Relaxed point defects in ZnMoO4 (P2/c)

Each is one defect in a periodic cell, named by the atoms that it adds and removes. Nearby atoms may have rearranged, and its site needn't be the most stable one. Unless it was free, the lattice is the bulk crystal's, which may come from another functional.

Pb in place of one Zn atom (Mo16O64PbZn15, charge +2), loosely relaxed in r2SCAN:
96
Lattice="9.3536 -5.7418 -0.0013 -9.3536 -5.7418 0.0013 0.0201 -5.7418 -9.7385" pbc="T T T"
O -3.338 -14.964 -9.452
O 1.353 -14.903 -9.475
O 1.344 -9.221 -9.462
O -3.333 -9.205 -9.428
O -3.519 -12.182 -9.29
O 1.176 -12.161 -9.273
O 5.843 -12.196 -9.271
O 1.164 -6.46 -9.31
Pb 0.019 -16.183 -8.523
Mo -2.321 -13.232 -8.525
Mo 2.357 -13.233 -8.52
Zn -4.641 -10.406 -8.52
Zn 0.018 -10.387 -8.522
Zn 4.678 -10.406 -8.524
Mo -2.363 -7.566 -8.527
Mo 2.399 -7.566 -8.517
O -5.806 -12.195 -7.774
O -1.138 -12.161 -7.771
O 3.556 -12.182 -7.754
O -1.127 -6.46 -7.735
O -1.317 -14.903 -7.569
O -5.979 -9.224 -7.591
O -1.307 -9.221 -7.582
O 3.369 -9.204 -7.616
O 1.312 -13.771 -7.044
O -3.353 -8.019 -7.011
O 1.337 -8.025 -7.03
O 6.025 -8.005 -7.009
O -3.515 -10.796 -6.841
O 1.166 -10.784 -6.839
O 5.827 -10.761 -6.847
O 1.195 -5.078 -6.769
Zn 0 -12.575 -6.088
Mo -2.322 -9.728 -6.079
Mo 2.342 -9.703 -6.082
Zn 0.029 -6.875 -6.064
Zn -4.662 -6.822 -6.08
Zn 4.707 -6.813 -6.08
Mo -6.93 -9.661 -6.046
Mo 6.944 -9.681 -6.007
O -5.784 -10.779 -5.321
O -1.129 -10.792 -5.323
O 3.542 -10.777 -5.344
O -1.169 -5.007 -5.339
O -5.988 -8.022 -5.179
O -1.308 -8.016 -5.16
O 3.352 -7.985 -5.189
O 8.018 -8.007 -5.144
O -8.015 -9.202 -4.573
O -3.341 -9.221 -4.576
O 1.332 -9.21 -4.576
O 5.954 -9.217 -4.541
O 1.161 -12.193 -4.409
O -3.522 -6.454 -4.409
O 1.14 -6.415 -4.408
O 5.836 -6.442 -4.396
Zn 4.685 -10.499 -3.654
Zn -4.669 -10.397 -3.653
Mo -2.312 -7.527 -3.665
Mo 2.339 -7.493 -3.683
Zn 0.01 -4.652 -3.665
Zn 0.006 -10.393 -3.641
Mo -7.025 -7.529 -3.64
Mo 7.031 -7.493 -3.625
O -1.122 -12.157 -2.897
O -5.815 -6.454 -2.898
O -1.144 -6.449 -2.898
O 3.535 -6.443 -2.912
O 3.415 -9.218 -2.766
O -5.995 -9.222 -2.728
O -1.322 -9.201 -2.731
O -1.316 -3.468 -2.73
O 1.351 -8.007 -2.163
O -3.349 -8.02 -2.125
O 6.019 -7.985 -2.118
O 1.325 -2.274 -2.146
O 1.185 -10.748 -1.967
O -3.527 -5.035 -1.962
O 1.145 -5.05 -1.982
O 5.8 -5.036 -1.985
Mo -2.409 -9.661 -1.259
Mo 2.426 -9.681 -1.299
Zn -4.676 -6.821 -1.224
Zn 0.018 -6.833 -1.217
Zn 4.663 -6.814 -1.227
Mo -2.326 -3.961 -1.224
Mo 2.339 -3.986 -1.226
Zn -0.015 -1.136 -1.241
O -1.179 -10.82 -0.536
O 3.532 -5.055 -0.464
O -5.811 -5.021 -0.459
O -1.15 -5.043 -0.467
O -1.295 -8.03 -0.262
O 3.346 -8.006 -0.297
O -1.32 -2.285 -0.275
O 3.37 -2.278 -0.294

Pb in place of one Zn atom (Mo16O64PbZn15), loosely relaxed in r2SCAN:
96
Lattice="9.3536 -5.7418 -0.0013 -9.3536 -5.7418 0.0013 0.0201 -5.7418 -9.7385" pbc="T T T"
O 1.465 -14.802 -9.597
O 1.335 -9.282 -9.463
O -3.334 -9.248 -9.428
O 6.01 -9.229 -9.417
O 1.199 -6.61 -9.376
O -3.546 -12.183 -9.313
O 1.192 -12.177 -9.269
O 5.855 -12.17 -9.243
Mo 2.417 -13.248 -8.558
Pb 0.016 -16.11 -8.522
Mo -2.4 -13.246 -8.484
Zn -4.675 -10.422 -8.531
Zn 0.008 -10.447 -8.519
Zn 4.692 -10.426 -8.51
Mo -2.382 -7.595 -8.514
Mo 2.402 -7.598 -8.529
O -5.837 -12.171 -7.8
O -1.173 -12.178 -7.772
O 3.566 -12.186 -7.728
O -1.179 -6.605 -7.667
O -1.317 -9.279 -7.578
O -5.995 -9.229 -7.626
O 3.352 -9.249 -7.614
O -1.45 -14.808 -7.449
O 1.314 -13.82 -7.073
O -3.401 -8.065 -7.011
O 1.329 -8.059 -7.029
O 5.894 -7.936 -7
O -3.528 -10.798 -6.842
O 1.145 -10.824 -6.831
O 5.796 -10.754 -6.806
O 1.298 -5.166 -6.613
Zn 0.008 -12.619 -6.111
Mo -2.332 -9.732 -6.08
Mo 2.311 -9.716 -6.087
Zn 0.041 -6.895 -6.057
Zn -4.644 -6.811 -6.066
Zn 4.635 -6.735 -6.064
Mo -6.945 -9.664 -6.047
Mo 6.938 -9.662 -5.991
O -1.148 -10.797 -5.313
O 3.519 -10.765 -5.327
O -5.725 -10.737 -5.313
O -1.179 -4.995 -5.314
O -1.319 -8.017 -5.16
O 3.331 -7.978 -5.202
O -5.974 -7.987 -5.148
O 8.001 -7.988 -5.133
O -8.026 -9.189 -4.568
O -3.341 -9.196 -4.573
O 1.306 -9.214 -4.587
O 5.936 -9.167 -4.505
O 1.143 -12.203 -4.423
O -3.518 -6.421 -4.406
O 1.117 -6.433 -4.383
O 5.825 -6.409 -4.38
Zn 4.677 -10.462 -3.653
Zn -4.677 -10.338 -3.652
Mo -2.328 -7.519 -3.659
Mo 2.355 -7.485 -3.68
Zn 0.009 -4.658 -3.664
Zn -0.014 -10.403 -3.64
Mo -7.025 -7.518 -3.643
Mo 6.996 -7.487 -3.626
O -1.117 -12.177 -2.919
O -1.143 -6.461 -2.881
O -5.835 -6.423 -2.894
O 3.529 -6.409 -2.926
O 3.416 -9.169 -2.799
O -6.013 -9.197 -2.728
O -1.328 -9.189 -2.732
O -1.307 -3.47 -2.714
O -3.379 -7.986 -2.155
O 1.352 -7.986 -2.172
O 6.021 -7.977 -2.103
O 1.319 -2.276 -2.144
O 1.179 -10.736 -1.99
O 1.146 -5.055 -1.991
O -3.52 -5.021 -1.976
O 5.725 -4.995 -1.992
Mo -2.409 -9.665 -1.254
Mo 2.414 -9.661 -1.312
Zn -0.01 -6.874 -1.19
Zn -4.708 -6.811 -1.233
Zn 4.716 -6.734 -1.242
Mo -2.313 -3.972 -1.215
Mo 2.332 -3.991 -1.223
Zn -0.039 -1.154 -1.248
O -1.299 -10.906 -0.683
O -1.147 -5.08 -0.471
O 3.526 -5.058 -0.462
O -5.799 -5.012 -0.496
O 3.46 -7.936 -0.304
O -1.329 -2.315 -0.275
O 3.4 -2.325 -0.293
O -1.317 -8.078 -0.229

Pb in place of one Zn atom (Mo40O160PbZn39, charge +1, atomic moments summing to 0.9 μB), relaxed in r2SCAN:
240
Lattice="-14.0404 0 4.8712 -4.6467 0 -14.6071 -9.3436 -11.4836 -4.8679" pbc="T T T"
Pb -13.993 -10.4 -18.259
O -15.397 -9.118 -17.244
O -12.698 -8.056 -16.798
O -17.559 -10.764 -16.569
O -12.76 -10.871 -16.421
Zn -14.008 -6.846 -15.835
Mo -16.44 -9.682 -15.732
O -24.466 -10.765 -15.076
O -19.832 -10.781 -15.067
O -15.189 -10.742 -15.067
O -10.469 -5.044 -15.07
O -20.004 -8.002 -14.895
O -15.363 -7.994 -14.868
O -10.644 -8.006 -14.904
O -22.033 -9.215 -14.31
O -17.432 -9.209 -14.257
O -12.672 -9.212 -14.301
O -8.009 -3.484 -14.306
O -12.867 -6.461 -14.154
O -17.541 -6.436 -14.123
Zn -18.735 -10.456 -13.355
Zn -23.331 -10.422 -13.384
Zn -14.01 -10.406 -13.392
Mo -21.022 -7.521 -13.382
Mo -16.346 -7.491 -13.351
Mo -11.684 -7.526 -13.378
Zn -13.994 -4.67 -13.392
Zn -9.333 -4.681 -13.387
Mo -11.657 -1.799 -13.395
Mo -7.042 -1.834 -13.394
O -10.482 -6.451 -12.642
O -19.833 -6.446 -12.627
O -15.148 -6.422 -12.615
O -5.823 -0.79 -12.575
O -10.475 -0.712 -12.639
O -24.676 -9.236 -12.468
O -20.01 -9.215 -12.455
O -15.342 -9.21 -12.469
O -10.651 -9.214 -12.46
O -15.317 -3.487 -12.469
O -10.648 -3.485 -12.467
O -22.046 -8.01 -11.873
O -17.362 -7.995 -11.85
O -12.692 -8.002 -11.873
O -12.679 -2.279 -11.883
O -8.048 -2.295 -11.88
O -22.21 -10.787 -11.701
O -17.549 -10.782 -11.706
O -12.864 -10.775 -11.711
O -17.535 -5.053 -11.712
O -8.192 -5.053 -11.705
O -22.215 -5.027 -11.702
O -12.855 -5.048 -11.71
Mo -16.36 -9.702 -10.956
Mo -11.669 -9.708 -10.954
Zn -9.329 -6.811 -10.969
Mo -21.012 -3.959 -10.959
Mo -16.339 -3.983 -10.963
Mo -11.669 -3.97 -10.954
Zn -13.985 -1.085 -10.958
Zn -9.353 -1.08 -10.952
Mo -25.618 -9.679 -10.905
Mo -21.026 -9.702 -10.944
Zn -23.342 -6.806 -10.936
Zn -18.7 -6.812 -10.943
Zn -14.01 -6.816 -10.936
Mo -6.999 -3.981 -10.946
Zn -4.637 -1.151 -10.911
O -24.441 -10.766 -10.162
O -19.836 -10.78 -10.195
O -15.162 -10.786 -10.22
O -15.146 -5.054 -10.202
O -19.836 -5.042 -10.199
O -10.482 -5.046 -10.197
O -20.012 -8.01 -10.025
O -15.329 -8.018 -10.028
O -10.647 -8.001 -10.036
O -20.018 -2.29 -10.021
O -15.292 -2.297 -10.03
O -10.659 -2.277 -10.027
O -5.994 -2.286 -10.029
O -17.351 -3.507 -9.451
O -22.044 -9.214 -9.435
O -17.368 -9.224 -9.441
O -12.687 -9.214 -9.449
O -12.69 -3.485 -9.442
O -8.021 -3.484 -9.439
O -17.547 -6.453 -9.272
O -12.857 -6.451 -9.266
O -22.218 -6.444 -9.264
O -8.19 -6.42 -9.292
O -17.517 -0.791 -9.336
O -12.865 -0.713 -9.271
O -8.201 -0.711 -9.281
O -3.525 -0.716 -9.241
Zn -14.042 -10.407 -8.561
Zn -23.336 -10.406 -8.479
Zn -18.692 -10.418 -8.519
Mo -21.028 -7.525 -8.513
Mo -16.353 -7.526 -8.523
Mo -11.654 -7.526 -8.53
Zn -18.692 -4.673 -8.519
Zn -14.005 -4.681 -8.52
Zn -9.342 -4.666 -8.514
Mo -16.299 -1.835 -8.517
Mo -11.682 -1.799 -8.515
Mo -7.016 -1.789 -8.518
O -19.834 -6.453 -7.764
O -10.472 -6.459 -7.755
O -15.161 -6.445 -7.773
O -15.152 -0.715 -7.769
O -10.491 -0.718 -7.758
O -5.82 -0.706 -7.78
O -20.012 -9.224 -7.595
O -15.336 -9.215 -7.602
O -10.666 -9.21 -7.608
O -20.028 -3.505 -7.587
O -15.331 -3.486 -7.603
O -10.663 -3.485 -7.591
O -5.987 -3.477 -7.597
O -22.052 -8.016 -7.009
O -17.368 -8.01 -7.011
O -12.695 -8.005 -7.005
O -7.976 -7.994 -7.041
O -17.362 -2.291 -7.018
O -12.702 -2.277 -7.006
O -8.029 -2.269 -7.009
O -12.938 -10.765 -6.877
O -22.217 -10.786 -6.819
O -17.545 -10.78 -6.842
O -17.545 -5.043 -6.838
O -12.869 -5.043 -6.838
O -8.193 -5.045 -6.839
Mo -21.019 -9.702 -6.08
Mo -16.354 -9.702 -6.094
Mo -11.761 -9.679 -6.134
Zn -18.681 -6.813 -6.091
Zn -14.037 -6.805 -6.1
Zn -9.333 -6.845 -6.074
Mo -16.368 -3.961 -6.08
Mo -11.677 -3.971 -6.078
Mo -7.004 -3.966 -6.088
Zn -14.004 -1.079 -6.071
Zn -9.351 -1.082 -6.076
Zn -4.677 -1.08 -6.101
O -10.578 -10.871 -5.49
O -24.513 -10.774 -5.326
O -19.831 -10.781 -5.331
O -15.17 -10.786 -5.336
O -19.844 -5.051 -5.325
O -10.489 -5.054 -5.331
O -15.165 -5.029 -5.336
O -5.808 -5.035 -5.33
O -20.018 -7.995 -5.186
O -15.333 -8.01 -5.164
O -15.348 -2.259 -5.161
O -10.666 -2.279 -5.159
O -5.993 -2.27 -5.168
O -10.641 -8.055 -5.11
O -7.941 -9.118 -4.665
O -22.037 -9.208 -4.568
O -17.369 -9.215 -4.583
O -12.702 -9.235 -4.57
O -17.383 -3.476 -4.577
O -12.7 -3.482 -4.57
O -8.027 -3.481 -4.579
O -17.547 -6.446 -4.41
O -12.892 -6.445 -4.426
O -8.174 -6.43 -4.401
O -12.868 -0.71 -4.393
O -8.206 -0.711 -4.407
O -3.528 -0.702 -4.42
Zn -18.643 -10.456 -3.683
Zn -14.048 -10.418 -3.654
Mo -21.034 -7.49 -3.686
Mo -16.357 -7.521 -3.655
Mo -6.976 -7.504 -3.662
Zn -14.028 -4.66 -3.651
Zn -9.347 -4.666 -3.65
Zn -4.667 -4.662 -3.652
Mo -7.015 -1.79 -3.658
Zn -23.366 -10.403 -3.645
Mo -11.716 -7.503 -3.639
Zn -18.702 -4.666 -3.648
Mo -16.351 -1.78 -3.638
Mo -11.679 -1.79 -3.644
O -19.838 -6.435 -2.913
O -15.176 -6.434 -2.904
O -10.518 -6.429 -2.901
O -5.8 -6.446 -2.875
O -15.166 -0.701 -2.885
O -10.487 -0.711 -2.894
O -5.826 -0.71 -2.91
O -19.947 -9.209 -2.78
O -15.347 -9.214 -2.727
O -15.349 -3.471 -2.73
O -10.665 -3.48 -2.723
O -5.992 -3.482 -2.731
O -17.376 -8.001 -2.142
O -12.75 -7.977 -2.127
O -17.382 -2.269 -2.132
O -12.701 -2.27 -2.135
O -8.027 -2.28 -2.143
O -3.345 -2.256 -2.141
O -17.547 -10.781 -1.971
O -22.19 -10.744 -1.971
O -8.203 -5.055 -1.97
O -17.557 -5.03 -1.968
O -12.884 -5.034 -1.973
Mo -20.939 -9.683 -1.305
Mo -16.367 -9.694 -1.215
Zn -18.675 -6.778 -1.229
Zn -14.058 -6.779 -1.201
Mo -16.365 -3.95 -1.215
Mo -11.688 -3.967 -1.214
Mo -7.014 -3.973 -1.224
Zn -14.017 -1.079 -1.206
Zn -9.342 -1.085 -1.224
Zn -4.69 -1.075 -1.232
O -15.174 -5.029 -0.461
O -10.499 -5.046 -0.462
O -19.982 -7.977 -0.304
O -15.351 -2.268 -0.3
O -10.664 -2.271 -0.293
O -5.99 -2.276 -0.296
O -17.384 -3.471 0.3
O -12.704 -3.477 0.295
O -8.029 -3.486 0.29
O -17.556 -6.434 0.474
O -12.873 -0.707 0.476
O -8.202 -0.719 0.456
O -3.541 -0.712 0.466
Zn -14.028 -4.664 1.219
Mo -16.383 -1.779 1.206
Mo -11.677 -1.79 1.215
O -15.168 -0.715 1.938
O -10.491 -0.712 1.979
O -15.35 -3.476 2.146
O -12.699 -2.287 2.725
Zn -14.054 -1.152 3.605

Pb in place of one Zn atom (Mo16O64PbZn15, charge +2), loosely relaxed in HSE06:
96
Lattice="9.3536 -5.7418 -0.0013 -9.3536 -5.7418 0.0013 0.0201 -5.7418 -9.7385" pbc="T T T"
O -3.326 -14.964 -9.468
O 1.353 -14.917 -9.47
O 1.355 -9.213 -9.475
O -3.319 -9.197 -9.436
O -3.501 -12.2 -9.271
O 1.185 -12.179 -9.259
O 5.859 -12.211 -9.257
O 1.168 -6.456 -9.282
Pb 0.019 -16.178 -8.522
Mo -2.312 -13.242 -8.529
Mo 2.348 -13.243 -8.515
Zn -4.636 -10.393 -8.521
Zn 0.019 -10.368 -8.522
Zn 4.673 -10.393 -8.523
Mo -2.358 -7.564 -8.526
Mo 2.393 -7.563 -8.518
O -5.822 -12.212 -7.789
O -1.148 -12.179 -7.786
O 3.537 -12.201 -7.774
O -1.131 -6.457 -7.764
O -1.317 -14.917 -7.575
O -5.99 -9.222 -7.574
O -1.318 -9.213 -7.569
O 3.356 -9.197 -7.607
O 1.324 -13.766 -7.047
O -3.337 -8.014 -7.024
O 1.347 -8.024 -7.041
O 6.046 -8.015 -7.021
O -3.503 -10.781 -6.824
O 1.179 -10.763 -6.823
O 5.841 -10.745 -6.831
O 1.189 -5.046 -6.775
Zn 0 -12.583 -6.082
Mo -2.322 -9.721 -6.08
Mo 2.344 -9.694 -6.084
Zn 0.025 -6.886 -6.071
Zn -4.668 -6.835 -6.081
Zn 4.713 -6.832 -6.082
Mo -6.935 -9.657 -6.049
Mo 6.946 -9.674 -6.01
O 3.53 -10.759 -5.362
O -1.185 -4.991 -5.352
O -5.806 -10.766 -5.34
O -1.143 -10.776 -5.339
O -6.002 -8.03 -5.173
O 3.341 -7.987 -5.179
O -1.321 -8.018 -5.149
O 8.008 -8.009 -5.134
O -8.002 -9.202 -4.583
O -3.332 -9.221 -4.587
O 1.344 -9.208 -4.588
O 5.969 -9.221 -4.554
O 1.178 -12.209 -4.391
O -3.513 -6.475 -4.39
O 5.85 -6.462 -4.379
O 1.154 -6.432 -4.398
Zn 4.685 -10.492 -3.654
Zn -4.668 -10.389 -3.652
Mo -2.315 -7.537 -3.664
Mo 2.337 -7.503 -3.685
Zn 0.01 -4.641 -3.666
Zn 0.007 -10.382 -3.64
Mo -7.023 -7.538 -3.641
Mo 7.033 -7.503 -3.623
O -1.136 -12.174 -2.908
O -5.824 -6.475 -2.916
O -1.161 -6.467 -2.917
O 3.521 -6.463 -2.929
O 3.401 -9.222 -2.753
O -6.005 -9.222 -2.716
O -1.334 -9.201 -2.721
O -1.327 -3.466 -2.718
O 1.361 -8.009 -2.173
O 1.337 -2.276 -2.157
O -3.335 -8.029 -2.132
O 6.029 -7.987 -2.129
O 1.202 -10.733 -1.954
O 1.16 -5.034 -1.966
O 5.822 -5.023 -1.965
O -3.514 -5.016 -1.943
Mo -2.402 -9.657 -1.255
Mo 2.424 -9.675 -1.295
Zn -4.671 -6.835 -1.223
Zn 0.016 -6.841 -1.224
Zn 4.656 -6.832 -1.226
Mo -2.327 -3.953 -1.221
Mo 2.339 -3.979 -1.225
Zn -0.01 -1.146 -1.236
O -1.174 -10.789 -0.531
O -5.825 -5.005 -0.474
O -1.163 -5.022 -0.482
O 3.519 -5.04 -0.481
O -1.308 -8.025 -0.259
O 3.324 -8.015 -0.285
O -1.331 -2.283 -0.265
O 3.353 -2.273 -0.282

Pb in place of one Zn atom (Mo16O64PbZn15, charge +1, atomic moments summing to 0.9 μB), loosely relaxed in HSE06:
96
Lattice="9.3536 -5.7418 -0.0013 -9.3536 -5.7418 0.0013 0.0201 -5.7418 -9.7385" pbc="T T T"
O 1.417 -14.861 -9.535
O 1.36 -9.238 -9.476
O -3.321 -14.964 -9.45
O -3.313 -9.218 -9.441
O -3.509 -12.196 -9.288
O 1.203 -12.183 -9.26
O 1.196 -6.53 -9.318
O 5.867 -12.197 -9.248
Pb 0.021 -16.124 -8.523
Mo -2.343 -13.241 -8.515
Mo 2.387 -13.242 -8.533
Zn -4.643 -10.4 -8.526
Zn 0.022 -10.389 -8.524
Zn 4.688 -10.399 -8.523
Mo -2.358 -7.574 -8.524
Mo 2.401 -7.574 -8.525
O -5.823 -12.198 -7.802
O -1.159 -12.181 -7.789
O 3.553 -12.198 -7.76
O -1.152 -6.531 -7.731
O -5.99 -9.224 -7.598
O -1.316 -9.237 -7.572
O 3.357 -9.219 -7.607
O -1.374 -14.859 -7.514
O 1.327 -13.795 -7.071
O -3.353 -8.038 -7.025
O 1.353 -8.038 -7.04
O 5.992 -7.979 -7.018
O -3.5 -10.781 -6.826
O 1.175 -10.78 -6.822
O 5.831 -10.739 -6.817
O 1.249 -5.09 -6.696
Zn 0.012 -12.599 -6.097
Mo -6.931 -9.662 -6.054
Mo -2.321 -9.719 -6.083
Mo 2.337 -9.7 -6.089
Zn 0.039 -6.894 -6.069
Zn -4.65 -6.832 -6.077
Zn 4.686 -6.793 -6.075
Mo 6.947 -9.666 -6.004
O 3.527 -10.752 -5.354
O -1.145 -10.774 -5.336
O -5.763 -10.746 -5.335
O -1.183 -4.982 -5.345
O -5.987 -8.011 -5.159
O -1.317 -8.015 -5.151
O 3.339 -7.984 -5.186
O 8.007 -7.998 -5.134
O -7.998 -9.193 -4.584
O -3.325 -9.206 -4.589
O 1.34 -9.207 -4.594
O 5.966 -9.192 -4.541
O 1.174 -12.21 -4.401
O -3.502 -6.455 -4.394
O 1.152 -6.436 -4.39
O 5.853 -6.445 -4.374
Zn 4.688 -10.472 -3.655
Zn -4.665 -10.359 -3.655
Mo -2.313 -7.527 -3.663
Mo 2.351 -7.497 -3.685
Zn 0.02 -4.638 -3.668
Zn 0.003 -10.378 -3.641
Mo -7.017 -7.529 -3.646
Mo 7.027 -7.496 -3.626
O -1.128 -12.177 -2.92
O -5.828 -6.455 -2.916
O -1.151 -6.466 -2.911
O 3.524 -6.446 -2.937
O 3.41 -9.192 -2.771
O -6.005 -9.207 -2.719
O -1.332 -9.19 -2.724
O -1.316 -3.464 -2.716
O -3.343 -8.008 -2.15
O 1.37 -7.999 -2.177
O 1.34 -2.274 -2.16
O 6.038 -7.984 -2.126
O 1.206 -10.724 -1.965
O -3.503 -5.009 -1.955
O 1.168 -5.033 -1.972
O 5.786 -5.003 -1.974
Mo -2.399 -9.661 -1.254
Mo 2.43 -9.668 -1.307
Zn 0.012 -6.858 -1.213
Zn -4.682 -6.831 -1.232
Zn 4.691 -6.794 -1.236
Mo -2.313 -3.957 -1.221
Mo 2.345 -3.978 -1.226
Zn -0.015 -1.152 -1.241
O -1.226 -10.83 -0.613
O -5.808 -4.999 -0.493
O -1.153 -5.037 -0.487
O 3.523 -5.04 -0.483
O 3.385 -7.981 -0.293
O -1.329 -2.296 -0.269
O 3.376 -2.297 -0.285
O -1.305 -8.051 -0.24

Pb in place of one Zn atom (Mo16O64PbZn15), relaxed in HSE06:
96
Lattice="9.3536 -5.7418 -0.0013 -9.3536 -5.7418 0.0013 0.0201 -5.7418 -9.7385" pbc="T T T"
O 1.467 -14.807 -9.597
O 1.349 -9.274 -9.475
O -3.329 -14.968 -9.424
O -3.319 -9.245 -9.436
O 1.21 -6.624 -9.359
O -3.533 -12.197 -9.298
O 1.205 -12.193 -9.253
O 5.866 -12.185 -9.229
Mo 2.417 -13.252 -8.555
Pb 0.012 -16.105 -8.521
Mo -2.399 -13.251 -8.487
Zn -4.672 -10.41 -8.53
Zn 0.01 -10.43 -8.52
Zn 4.691 -10.411 -8.511
Mo -2.384 -7.597 -8.513
Mo 2.402 -7.598 -8.529
O -5.847 -12.186 -7.814
O -1.185 -12.194 -7.79
O 3.551 -12.197 -7.745
O -1.193 -6.622 -7.683
O -1.329 -9.274 -7.567
O -6.008 -9.228 -7.618
O 3.339 -9.245 -7.606
O -1.45 -14.81 -7.447
O 1.323 -13.827 -7.081
O -3.391 -8.068 -7.022
O 1.343 -8.058 -7.036
O 5.906 -7.938 -7.014
O -3.515 -10.785 -6.822
O 1.156 -10.805 -6.815
O 5.807 -10.735 -6.791
O 1.303 -5.14 -6.604
Zn 0.008 -12.633 -6.111
Mo -2.333 -9.726 -6.08
Mo 2.309 -9.709 -6.087
Zn 0.041 -6.91 -6.06
Zn -4.647 -6.82 -6.068
Zn 4.636 -6.747 -6.061
Mo -6.945 -9.664 -6.05
Mo 6.944 -9.657 -5.998
O -1.162 -10.782 -5.326
O -5.732 -10.72 -5.327
O 3.505 -10.745 -5.342
O -1.193 -4.98 -5.329
O -1.331 -8.018 -5.15
O 3.32 -7.982 -5.189
O -5.988 -7.992 -5.141
O 7.989 -7.993 -5.127
O -8.011 -9.186 -4.579
O -3.33 -9.193 -4.583
O 1.316 -9.211 -4.598
O 5.953 -9.168 -4.518
O 1.156 -12.219 -4.405
O -3.508 -6.436 -4.391
O 1.132 -6.449 -4.373
O 5.84 -6.426 -4.363
Zn 4.677 -10.448 -3.652
Zn -4.677 -10.325 -3.651
Mo -2.33 -7.523 -3.66
Mo 2.355 -7.494 -3.68
Zn 0.013 -4.648 -3.665
Zn -0.014 -10.391 -3.638
Mo -7.025 -7.524 -3.641
Mo 6.997 -7.494 -3.625
O -1.132 -12.191 -2.93
O -1.156 -6.477 -2.899
O -5.846 -6.438 -2.912
O 3.514 -6.427 -2.943
O 3.399 -9.169 -2.785
O -6.024 -9.194 -2.719
O -1.343 -9.186 -2.723
O -1.316 -3.469 -2.704
O -3.367 -7.991 -2.162
O 1.365 -7.992 -2.178
O 1.33 -2.276 -2.153
O 6.033 -7.981 -2.116
O 1.192 -10.722 -1.973
O -3.506 -5.002 -1.96
O 1.161 -5.04 -1.977
O 5.732 -4.978 -1.976
Mo -2.409 -9.664 -1.252
Mo 2.409 -9.657 -1.306
Zn -0.009 -6.89 -1.191
Zn -4.709 -6.821 -1.233
Zn 4.715 -6.747 -1.244
Mo -2.31 -3.967 -1.215
Mo 2.333 -3.985 -1.223
Zn -0.043 -1.169 -1.244
O -1.305 -10.881 -0.696
O -1.157 -5.064 -0.488
O -5.809 -4.994 -0.509
O 3.514 -5.045 -0.481
O 3.447 -7.94 -0.29
O -1.345 -2.316 -0.266
O 3.389 -2.328 -0.282
O -1.325 -8.084 -0.223
